Relaxed structures from a DFT study of these cases:
- an O vacancy near the interface of amorphous HfO2 on amorphous InGa3Zn2O8
- an O vacancy with added F near the interface of amorphous HfO2 on amorphous InGa3Zn2O8

They can include metastable forms and reference structures, such as a clean host or a free molecule. Learned potentials proposed many of the starting structures, and made any amorphous part.

A periodic cell (FGa30Hf40In10O160Zn20, net moment 1 μB), relaxed in r2SCAN:
261
Lattice="11 0 0 0 11 0 0 0 25.96" pbc="T T T"
Ga 0.875 4.828 0.185
O 0.638 1.312 0.35
Ga 1.83 9.339 0.53
O 4.29 10.966 0.641
O 4.534 5.721 0.712
O 0.528 8.058 0.819
O 10.295 5.818 0.938
O 3.462 8.432 0.893
Zn 4.801 1.864 0.967
In 9.753 2.416 1.062
O 7.717 9.944 1.305
Zn 7.309 0.834 1.698
O 1.851 5.498 1.662
O 7.193 5.843 1.693
Zn 7.1 7.952 1.765
In 9.812 9.788 1.801
O 1.073 10.355 1.913
Ga 1.425 1.277 2.096
O 3.179 2.008 2.136
O 6.259 2.595 2.115
Zn 5.741 4.541 2.06
Ga 4.522 9.745 2.066
O 0.622 3.028 2.34
Ga 0.533 6.766 2.259
O 9.046 7.758 2.312
O 9.368 0.839 2.44
In 3.494 6.742 2.449
O 8.945 3.719 2.521
Ga 8.913 5.606 2.509
Zn 2.644 3.817 2.661
O 5.256 8.052 2.838
O 5.786 0.033 2.951
O 1.743 7.837 3.146
O 4.263 4.864 3.339
O 3.371 10.128 3.461
Zn 7.62 2.841 3.589
O 10.612 5.795 3.553
Zn 4.061 0.976 3.656
Ga 1.526 9.648 3.706
Ga 0.178 4.054 3.845
O 1.208 0.749 4.029
O 10.35 9.611 3.953
O 8.183 6.038 4.269
Ga 6.778 10.648 4.432
In 10.123 0.768 4.469
In 9.098 7.925 4.477
O 1.912 4.222 4.551
Ga 5.511 7.88 4.683
O 7.146 8.886 4.67
O 8.062 0.961 4.897
O 3.475 6.835 4.882
O 10.252 2.944 4.986
O 6.681 3.531 5.064
Ga 3.503 4.982 5.113
O 3.71 1.954 5.21
Ga 7.22 5.181 5.537
O 1.641 9.315 5.576
O 5.924 6.455 5.723
O 5.909 0.26 5.941
In 1.928 1.258 5.984
Zn 5.18 2.762 6.067
Ga 2.789 8.024 6.074
O 4.593 8.701 6.294
O 10.84 0.321 6.524
O 9.767 7.879 6.457
Ga 7.544 1.101 6.734
O 4.247 4.422 6.718
Zn 0.024 9.328 6.651
Ga 10.448 3.373 6.751
Ga 4.758 10.396 7.052
O 1.066 2.649 7.295
O 10.458 5.116 7.278
O 7.891 5.2 7.281
O 3.064 0.049 7.371
Zn 5.642 7.284 7.405
O 6.37 2.281 7.568
O 9.121 2.283 7.55
Ga 9.069 6.629 7.628
O 2.071 7.492 7.709
O 8.354 10.736 7.781
Zn 0.896 6.027 7.951
Ga 9.984 0.589 8.215
O 7.388 7.65 8.242
Ga 4.373 4.683 8.556
O 5.797 10.367 8.565
In 7.739 3.586 8.654
O 0.393 9.879 8.666
O 2.441 4.75 8.82
O 4.493 6.659 8.876
Ga 7.465 9.422 8.857
Ga 2.207 10.423 8.877
F 3.974 2.736 9.036
Zn 1.491 2.805 9.075
Zn 5.671 1.332 9.153
O 10.199 6.939 9.196
O 6.006 4.606 9.514
Ga 2.84 7.492 9.467
O 3.461 9.253 9.582
O 1.953 0.88 9.942
O 2.05 5.716 9.874
Ga 10.714 8.724 10.014
O 9.951 1.024 10.054
O 7.245 2.019 10.089
In 6.322 6.638 10.169
O 8.939 9.364 10.152
O 8.856 4.17 10.445
O 6.414 8.841 10.49
O 1.348 7.946 10.641
Ga 9.571 5.886 10.654
Ga 4.859 9.88 10.723
O 4.853 0.712 10.765
O 1.097 3.151 10.859
Ga 8.358 0.888 11.036
Zn 0.521 0.481 11.174
In 3.317 1.967 11.214
O 8.146 6.866 11.166
Zn 7.207 3.432 11.536
O 3.556 4.024 11.538
Ga 1.799 4.762 11.641
Ga 7.941 8.792 11.701
O 10.908 5.335 11.773
O 5.065 6.681 11.84
O 0.073 9.661 11.89
In 10.2 3.161 12.046
O 7.69 10.667 12.238
O 4.502 9.369 12.424
O 8.33 2.087 12.52
Ga 4.722 5.047 12.475
Ga 1.115 8.093 12.527
O 2.798 0.941 12.941
O 10.975 1.335 12.851
O 6.213 4.106 12.945
O 2.078 6.352 12.859
Zn 5.671 8.027 13.2
O 1.343 3.788 13.368
O 7.568 8.222 13.388
O 10.575 7.463 13.46
Zn 10.352 10.438 13.49
Zn 3.452 10.224 13.676
O 9.726 4.171 13.867
Hf 0.193 5.569 13.927
Hf 7.399 0.798 14.105
Hf 1.556 1.971 14.114
O 2.105 8.633 14.085
O 4.264 5.231 14.319
Zn 8.895 7.486 14.564
O 5.716 2.029 14.702
Hf 3.161 6.922 14.722
O 8.908 10.669 14.761
Hf 5.711 4.022 15.032
O 4.906 7.929 14.979
O 0.527 10.809 15.066
O 6.102 10.615 15.272
O 8.452 2.129 15.352
O 1.635 5.685 15.392
O 3.028 2.458 15.504
O 7.308 5.054 15.584
O 3.29 10.589 15.558
O 10.032 5.967 15.65
O 0.396 2.211 15.763
Hf 9.113 4.077 15.841
Hf 9.936 0.856 16.116
Hf 4.592 1.003 16.124
O 7.92 7.879 16.18
Hf 1.548 9.467 16.17
Hf 6.142 8.87 16.439
O 2.687 7.68 16.613
O 10.977 8.121 16.714
O 5.375 3.94 17.01
O 10.946 4.129 17.07
Hf 0.676 6.226 17.112
Hf 1.82 3.002 17.165
O 10.108 10.391 17.507
O 5.944 1.211 17.61
O 5.454 7.191 17.558
O 8.413 4.274 17.737
Hf 6.838 5.644 17.796
Hf 9.118 8.501 17.754
O 9.512 1.845 17.884
O 3.486 1.877 17.895
O 4.926 9.719 17.933
O 7.478 9.709 17.902
O 2.128 10.097 17.911
O 2.179 4.834 18.023
Hf 3.669 8.085 18.444
O 1.033 1.784 18.566
O 8.225 6.851 18.686
Hf 5.272 2.85 18.796
Hf 10.046 3.654 18.912
O 10.738 5.767 18.918
O 1.639 7.511 18.985
Hf 6.404 10.947 19.225
Hf 10.068 0.427 19.256
Hf 2.671 0.501 19.326
O 6.051 4.785 19.4
O 10.128 8.441 19.547
O 3.824 6.469 19.69
O 6.915 2.101 19.785
Hf 1.777 5.623 19.936
O 4.628 0.933 19.989
O 3.243 9.425 20.095
O 8.36 10.811 20.122
O 0.765 10.798 20.193
O 0.722 3.9 20.319
O 8.844 4.532 20.269
O 4.184 3.441 20.426
O 9.841 2.091 20.464
Hf 9.459 6.502 20.453
Hf 0.96 8.775 20.521
O 6.139 9.744 20.929
O 2.364 1.61 21.128
Hf 4.745 5.319 21.177
Hf 7.622 3.24 21.284
O 0.41 6.788 21.271
O 8.046 7.684 21.309
Hf 0.553 2.283 21.524
O 2.658 5.573 21.752
Hf 8.103 9.624 21.807
Hf 4.369 9.036 21.861
O 10.273 9.455 21.931
Hf 4.214 2.007 21.995
O 6.647 4.892 21.966
O 5.298 7.173 22.013
O 2.284 8.429 22.146
O 6.234 2.125 22.491
O 9.144 5.719 22.47
O 4.226 10.956 22.507
O 8.711 2.801 22.934
O 4.256 3.966 22.894
Hf 7.242 6.668 22.942
O 0.481 3.47 23.112
Hf 1.637 6.751 23.079
O 0.433 0.924 23.216
O 7.203 8.699 23.484
O 8.677 10.755 23.48
Hf 10.672 10.139 23.739
Hf 9.662 4.372 23.865
O 3.178 1.708 24.005
O 0.334 8.19 23.963
O 4.284 8.912 24.002
Hf 7.115 2.185 24.392
O 5.806 5.949 24.449
O 3.112 6.348 24.399
O 0.318 5.776 24.504
Hf 3.929 10.851 24.543
Hf 1.278 2.17 24.646
O 6.076 0.299 24.672
O 8.478 6.572 24.732
Hf 4.151 4.467 24.784
O 1.928 10.275 24.928
O 8.039 3.917 25.049
Hf 7.505 9.95 25.141
Hf 4.646 7.442 25.343
O 5.437 2.988 25.385
Hf 10.197 7.341 25.391
O 10.683 3.482 25.505
O 2.338 3.809 25.462
O 9.61 9.401 25.489
Zn 7.207 5.468 25.797
O 8.223 1.258 25.859
O 6.292 8.383 25.956

A periodic cell (FGa30Hf40In10O160Zn20, charge -1), relaxed in r2SCAN:
261
Lattice="11 0 0 0 11 0 0 0 25.96" pbc="T T T"
Ga 0.87 4.82 0.172
O 0.641 1.318 0.388
Ga 1.813 9.309 0.537
O 4.52 5.717 0.702
O 0.581 7.965 0.748
O 4.292 10.971 0.655
O 10.265 5.791 0.936
O 3.477 8.448 0.869
Zn 4.759 1.876 0.973
In 9.734 2.43 1.102
O 7.654 9.957 1.314
Zn 7.267 0.85 1.719
O 1.838 5.436 1.663
O 7.166 5.829 1.703
Zn 7.062 7.938 1.792
In 9.735 9.812 1.828
O 1.007 10.312 1.913
Ga 1.395 1.262 2.146
O 6.209 2.585 2.136
Zn 5.734 4.538 2.139
Ga 4.512 9.744 2.086
O 3.147 2.009 2.158
Ga 0.522 6.717 2.235
O 9.022 7.749 2.28
O 0.579 2.994 2.421
In 3.485 6.732 2.417
O 9.317 0.863 2.463
Ga 8.888 5.581 2.521
O 8.866 3.697 2.551
Zn 2.652 3.808 2.748
O 5.231 8.052 2.841
O 5.764 0.03 3.002
O 1.754 7.811 3.04
O 4.248 4.924 3.384
O 10.586 5.782 3.543
O 3.334 10.126 3.462
Zn 4.064 0.978 3.672
Zn 7.556 2.82 3.655
Ga 1.505 9.595 3.676
Ga 0.191 4.069 3.911
O 10.19 9.643 3.944
O 1.174 0.682 4.058
O 8.158 6.024 4.266
In 10.091 0.784 4.507
In 9.036 7.924 4.47
Ga 6.749 10.629 4.494
O 1.919 4.338 4.567
Ga 5.403 7.863 4.721
O 7.087 8.857 4.651
O 8.024 0.987 4.932
O 3.493 6.966 4.918
O 6.514 3.578 5.029
O 10.272 2.958 5.051
O 3.639 1.963 5.188
Ga 3.49 5.118 5.193
O 1.399 9.027 5.429
Ga 7.191 5.168 5.54
O 5.907 6.441 5.752
O 5.908 0.224 6.008
In 1.952 1.12 6.039
Zn 5.028 2.821 6.196
Ga 2.788 8.167 6.189
O 4.639 8.737 6.333
O 9.69 7.879 6.446
O 10.822 0.293 6.539
Zn 10.973 9.294 6.676
Ga 7.473 1.098 6.782
Ga 10.537 3.365 6.824
O 4.082 4.509 6.851
O 2.763 10.392 7.138
O 7.99 5.168 7.229
Ga 4.688 10.472 7.167
O 1.148 2.592 7.299
O 10.592 5.111 7.339
Zn 5.684 7.331 7.417
O 6.439 2.413 7.538
O 9.192 2.296 7.605
Ga 9.129 6.596 7.618
F 4.128 1.257 7.701
O 2.066 7.485 7.756
O 8.324 10.751 7.807
Ga 9.966 0.59 8.232
Zn 0.958 5.939 8.285
O 7.429 7.622 8.28
In 7.793 3.615 8.663
O 0.308 9.841 8.672
O 5.763 10.287 8.654
Ga 4.291 4.76 8.757
O 4.577 6.697 8.892
Ga 7.449 9.411 8.877
Ga 2.15 10.285 8.875
Zn 1.864 2.716 9.002
Zn 5.446 1.706 9.18
O 10.202 6.913 9.207
O 3.793 3.083 9.338
Ga 2.87 7.424 9.495
O 6.103 4.665 9.581
O 2.374 5.541 9.652
O 3.427 9.209 9.668
O 1.985 0.792 9.879
Ga 10.696 8.708 10.04
O 9.93 1.01 10.067
O 7.21 2.07 10.073
In 6.372 6.67 10.204
O 8.939 9.343 10.163
O 8.911 4.175 10.457
O 6.449 8.83 10.541
O 1.306 7.866 10.623
Ga 4.909 9.957 10.632
Ga 9.586 5.893 10.687
O 4.877 0.785 10.781
O 1.163 3.149 10.761
Ga 8.321 0.948 11.019
Zn 0.551 0.495 11.128
In 3.321 2.032 11.235
O 8.188 6.867 11.241
Ga 1.859 4.832 11.399
Zn 7.212 3.498 11.516
O 0.007 5.347 11.698
Ga 7.964 8.818 11.725
O 3.492 4.031 11.865
O 5.067 6.721 11.857
O 0.101 9.659 11.872
In 10.272 3.17 12.019
O 7.719 10.7 12.231
O 4.57 9.466 12.379
O 8.326 2.13 12.509
Ga 4.739 5.108 12.537
Ga 1.129 8.087 12.508
O 10.957 1.314 12.808
O 2.112 6.367 12.85
O 2.752 0.931 12.903
O 6.255 4.172 12.961
Zn 5.676 8.111 13.175
O 1.227 3.722 13.374
O 10.586 7.441 13.414
O 7.581 8.267 13.417
Zn 10.345 10.456 13.452
Zn 3.464 10.247 13.622
O 9.677 4.252 13.798
Hf 0.252 5.547 13.872
Hf 7.406 0.832 14.073
Hf 1.528 1.938 14.109
O 2.111 8.662 14.069
O 4.333 5.292 14.402
Zn 8.917 7.462 14.539
O 5.71 2.046 14.673
Hf 3.177 6.948 14.709
O 8.912 10.7 14.741
Hf 5.767 4.043 15.022
O 4.906 7.994 14.963
O 0.525 10.835 15.053
O 8.448 2.162 15.339
O 6.12 10.644 15.28
O 1.664 5.689 15.374
O 3.002 2.45 15.494
O 3.304 10.608 15.526
O 7.342 5.096 15.589
O 10.079 5.98 15.623
O 0.356 2.227 15.762
Hf 9.147 4.106 15.798
Hf 9.918 0.868 16.114
Hf 4.598 1.023 16.097
Hf 1.566 9.492 16.138
O 7.942 7.896 16.165
Hf 6.16 8.882 16.417
O 2.691 7.695 16.603
O 10.993 8.142 16.7
O 5.417 3.928 17.003
Hf 1.816 3.013 17.145
O 10.958 4.146 17.059
Hf 0.689 6.24 17.08
O 5.465 7.187 17.532
O 10.111 10.402 17.506
O 5.933 1.205 17.61
O 8.437 4.283 17.706
Hf 9.131 8.51 17.739
Hf 6.85 5.643 17.784
O 9.495 1.843 17.896
O 3.486 1.899 17.89
O 4.945 9.703 17.944
O 7.491 9.718 17.9
O 2.148 10.126 17.883
O 2.187 4.84 18.015
Hf 3.681 8.085 18.428
O 1.028 1.804 18.556
O 8.233 6.857 18.674
Hf 5.273 2.852 18.788
Hf 10.046 3.655 18.892
O 10.747 5.778 18.901
O 1.645 7.523 18.977
Hf 6.394 10.94 19.218
Hf 10.054 0.425 19.262
Hf 2.658 0.519 19.311
O 6.047 4.79 19.39
O 10.13 8.449 19.541
O 3.828 6.473 19.681
O 6.909 2.099 19.786
Hf 1.772 5.63 19.918
O 4.615 0.93 19.988
O 3.233 9.422 20.09
O 8.347 10.812 20.129
O 8.833 4.528 20.243
O 0.766 10.797 20.171
O 0.712 3.913 20.322
O 4.183 3.439 20.422
Hf 9.459 6.498 20.434
O 9.835 2.094 20.473
Hf 0.964 8.779 20.512
O 6.132 9.742 20.938
O 2.348 1.621 21.131
Hf 4.74 5.317 21.167
Hf 7.628 3.234 21.283
O 0.404 6.795 21.26
O 8.05 7.681 21.305
Hf 0.542 2.305 21.537
O 2.65 5.581 21.741
Hf 8.097 9.619 21.81
Hf 4.357 9.036 21.855
O 10.261 9.482 21.922
Hf 4.205 2.001 21.991
O 6.64 4.883 21.957
O 5.296 7.171 22.009
O 2.27 8.433 22.155
O 9.141 5.696 22.444
O 6.227 2.119 22.488
O 4.205 10.951 22.509
O 4.243 3.96 22.889
Hf 7.243 6.652 22.931
O 8.695 2.806 22.951
O 0.46 3.472 23.133
Hf 1.618 6.748 23.073
O 0.42 0.92 23.225
O 7.228 8.675 23.497
O 8.664 10.749 23.495
Hf 10.652 10.137 23.742
Hf 9.63 4.389 23.894
O 0.277 8.176 23.938
O 3.16 1.694 24.014
O 4.287 8.911 23.997
Hf 7.104 2.171 24.398
O 5.799 5.935 24.438
O 3.101 6.35 24.388
O 0.305 5.771 24.506
Hf 3.914 10.843 24.552
O 6.057 0.284 24.663
Hf 1.26 2.156 24.664
O 8.486 6.48 24.71
Hf 4.14 4.463 24.779
O 1.911 10.263 24.94
O 8.018 3.889 25.083
Hf 7.486 9.946 25.155
Hf 4.645 7.437 25.333
O 5.415 2.975 25.383
O 2.325 3.803 25.439
Hf 10.171 7.336 25.397
O 10.666 3.468 25.522
O 9.594 9.392 25.521
Zn 7.171 5.447 25.81
O 8.2 1.242 25.871
O 6.309 8.346 25.948

A periodic cell (FGa30Hf40In10O160Zn20, charge -1), relaxed in r2SCAN:
261
Lattice="11 0 0 0 11 0 0 0 25.96" pbc="T T T"
O 6.283 8.373 0.012
Ga 0.878 4.837 0.198
O 0.648 1.339 0.389
Ga 1.83 9.388 0.586
O 4.293 10.996 0.674
O 4.53 5.749 0.758
O 0.444 8.17 0.876
O 3.45 8.463 0.925
Zn 4.82 1.882 1.044
O 10.31 5.846 0.96
In 9.764 2.445 1.103
O 7.715 9.97 1.297
Zn 7.32 0.855 1.684
O 1.854 5.553 1.667
O 7.208 5.817 1.716
Zn 7.086 7.98 1.781
In 9.824 9.787 1.772
O 1.138 10.426 1.977
Ga 1.441 1.315 2.142
O 6.339 2.645 2.101
Zn 5.726 4.568 2.098
Ga 4.503 9.806 2.118
O 3.202 2.028 2.218
O 0.646 3.084 2.323
Ga 0.541 6.817 2.273
O 9.004 7.753 2.326
O 9.385 0.842 2.443
In 3.493 6.783 2.514
Zn 2.64 3.861 2.642
Ga 8.914 5.654 2.557
O 9.065 3.743 2.71
O 5.25 8.106 2.857
O 5.755 0.113 2.982
O 1.741 7.913 3.135
O 4.234 4.867 3.358
O 3.373 10.151 3.543
O 10.652 5.84 3.585
Zn 7.577 2.866 3.66
Zn 3.975 0.987 3.818
Ga 0.081 4.059 3.812
Ga 1.51 9.707 3.784
O 10.394 9.604 3.866
O 1.207 0.878 4.114
O 8.214 6.073 4.31
Ga 6.799 10.772 4.436
In 10.092 0.754 4.474
In 9.101 7.979 4.484
O 1.92 4.085 4.583
O 7.18 8.992 4.585
Ga 5.567 8.005 4.692
O 3.358 6.801 4.835
O 7.995 1.168 4.855
O 6.561 3.669 5.04
O 10.491 2.908 5.145
Ga 3.504 4.992 5.155
O 3.762 2.029 5.349
Ga 7.212 5.252 5.569
O 1.578 9.335 5.643
O 5.893 6.518 5.656
In 1.77 2.139 5.848
O 6.04 0.181 6.045
Ga 2.705 7.985 6.043
Zn 5.168 2.936 6.242
O 4.537 8.688 6.218
O 10.025 0.058 6.395
O 9.569 7.993 6.468
Zn 10.913 9.343 6.652
Ga 7.658 1.101 6.821
O 4.127 4.563 6.847
Ga 10.336 3.628 6.861
Ga 4.905 10.253 7.091
O 10.354 5.407 7.166
F 3.297 0.103 7.301
O 1.18 3.614 7.327
O 7.792 5.259 7.336
Zn 5.609 7.146 7.412
O 6.407 2.298 7.572
O 9.164 2.422 7.627
O 1.998 7.284 7.571
Ga 9.03 6.711 7.675
O 1.041 1.083 7.774
Zn 1.138 5.563 7.879
Ga 10.123 0.643 8.219
O 8.246 10.973 8.199
O 7.323 7.716 8.259
O 0.247 9.792 8.634
In 7.645 3.641 8.729
O 5.719 10.355 8.674
Ga 1.983 10.597 8.711
Ga 4.13 4.665 8.83
Zn 1.681 2.58 8.94
O 4.488 6.733 8.891
Ga 7.427 9.458 8.969
O 3.734 2.818 9.08
Zn 5.516 1.51 9.169
O 3.293 9.282 9.243
O 10.044 6.973 9.279
Ga 2.724 7.455 9.321
O 2.37 5.464 9.536
O 5.925 4.655 9.591
Ga 10.656 8.671 10.018
O 9.971 1.068 10.129
O 2.079 0.596 10.221
O 7.159 2.097 10.152
In 6.265 6.676 10.196
O 8.896 9.352 10.253
O 8.821 4.192 10.478
O 6.329 8.847 10.547
Ga 4.679 9.887 10.52
O 1.31 7.853 10.567
O 1.129 3.125 10.715
Ga 9.499 5.91 10.716
O 4.886 0.692 10.78
Ga 8.311 0.902 10.968
In 3.358 2.012 11.144
Zn 0.507 0.423 11.217
Ga 1.821 4.827 11.316
O 8.061 6.85 11.281
Zn 7.266 3.46 11.64
O 3.532 4.059 11.606
O 10.962 5.316 11.66
Ga 7.863 8.813 11.747
O 5.055 6.67 11.892
O 0.068 9.593 11.888
In 10.308 3.088 11.964
O 4.216 9.29 12.217
O 7.629 10.715 12.224
O 8.418 2.066 12.507
Ga 4.727 5.039 12.507
Ga 1.131 8.058 12.466
O 2.074 6.362 12.794
O 0.101 1.296 12.933
O 3.002 1.096 12.997
O 6.18 4.054 13.021
Zn 5.542 8.143 13.108
O 1.334 3.797 13.3
O 10.531 7.41 13.371
O 7.453 8.304 13.443
Zn 10.364 10.394 13.483
Zn 3.395 10.261 13.569
O 9.725 4.165 13.781
Hf 0.221 5.534 13.827
Hf 7.438 0.817 14.061
Hf 1.698 2.071 14.084
O 2.065 8.62 14.08
O 4.236 5.237 14.341
Zn 8.887 7.518 14.48
Hf 3.144 6.922 14.669
O 8.887 10.662 14.742
O 5.777 2 14.752
O 4.869 7.969 14.936
Hf 5.595 3.97 15.08
O 0.397 10.595 15.122
O 8.551 2.13 15.325
O 1.63 5.675 15.329
O 6.098 10.591 15.255
O 3.189 2.588 15.518
O 3.227 10.636 15.48
O 7.227 5.013 15.593
O 10.044 5.941 15.595
O 0.611 2.005 15.805
Hf 9.059 4.114 15.752
Hf 9.976 0.816 16.097
Hf 4.628 0.932 16.11
O 7.964 7.854 16.146
Hf 1.577 9.411 16.147
Hf 6.167 8.827 16.37
O 2.703 7.626 16.604
O 10.988 8.07 16.748
O 10.948 4.045 16.988
Hf 0.652 6.155 17.039
O 5.381 3.947 17.091
Hf 1.875 2.953 17.171
O 5.48 7.165 17.533
O 10.047 10.361 17.529
O 5.973 1.188 17.617
O 8.438 4.258 17.705
Hf 9.126 8.46 17.744
Hf 6.825 5.589 17.806
O 4.914 9.707 17.85
O 3.504 1.806 17.889
O 9.556 1.811 17.883
O 7.456 9.64 17.901
O 2.151 10.06 17.906
O 2.163 4.808 18.003
Hf 3.688 8.063 18.415
O 1.068 1.779 18.626
O 8.224 6.814 18.691
Hf 5.283 2.802 18.819
Hf 10.062 3.625 18.864
O 10.751 5.732 18.885
O 1.67 7.504 19.014
Hf 6.413 10.901 19.195
Hf 10.078 0.404 19.259
Hf 2.68 0.46 19.323
O 6.097 4.729 19.454
O 10.131 8.396 19.556
O 3.851 6.417 19.652
O 6.93 2.068 19.803
Hf 1.788 5.609 19.907
O 4.639 0.907 19.995
O 3.291 9.398 20.095
O 8.359 10.777 20.106
O 0.776 10.755 20.191
O 0.731 3.896 20.33
O 8.871 4.502 20.263
O 4.176 3.416 20.434
Hf 9.46 6.476 20.436
O 9.853 2.069 20.465
Hf 0.962 8.742 20.511
O 6.137 9.712 20.912
O 2.374 1.563 21.155
Hf 4.748 5.302 21.169
Hf 7.623 3.241 21.274
O 0.405 6.762 21.275
O 8.053 7.659 21.323
Hf 0.572 2.276 21.506
O 2.668 5.579 21.739
Hf 8.092 9.606 21.793
Hf 4.379 9.028 21.869
O 10.257 9.44 21.933
Hf 4.218 1.987 22.002
O 6.644 4.885 21.993
O 5.288 7.156 22.014
O 2.287 8.422 22.149
O 6.233 2.129 22.51
O 9.134 5.706 22.498
O 4.257 10.945 22.536
O 8.712 2.783 22.931
O 4.244 3.954 22.908
Hf 7.229 6.66 22.952
O 0.498 3.451 23.12
Hf 1.64 6.746 23.07
O 0.423 0.919 23.233
O 7.139 8.709 23.461
O 8.654 10.74 23.472
Hf 10.651 10.138 23.726
Hf 9.685 4.337 23.84
O 3.18 1.701 24.021
O 0.352 8.199 23.982
O 4.268 8.909 24.031
Hf 7.112 2.211 24.408
O 3.102 6.34 24.415
O 0.314 5.779 24.512
O 5.788 5.952 24.474
Hf 3.938 10.85 24.57
O 6.093 0.312 24.715
Hf 1.283 2.154 24.663
Hf 4.152 4.467 24.788
O 8.447 6.681 24.758
O 8.031 3.972 25.012
O 1.94 10.305 24.973
Hf 7.489 9.92 25.122
O 5.432 2.996 25.418
Hf 10.2 7.345 25.393
Hf 4.618 7.443 25.381
O 10.675 3.495 25.524
O 2.338 3.807 25.489
O 9.591 9.417 25.477
Zn 7.216 5.511 25.806
O 8.251 1.339 25.882
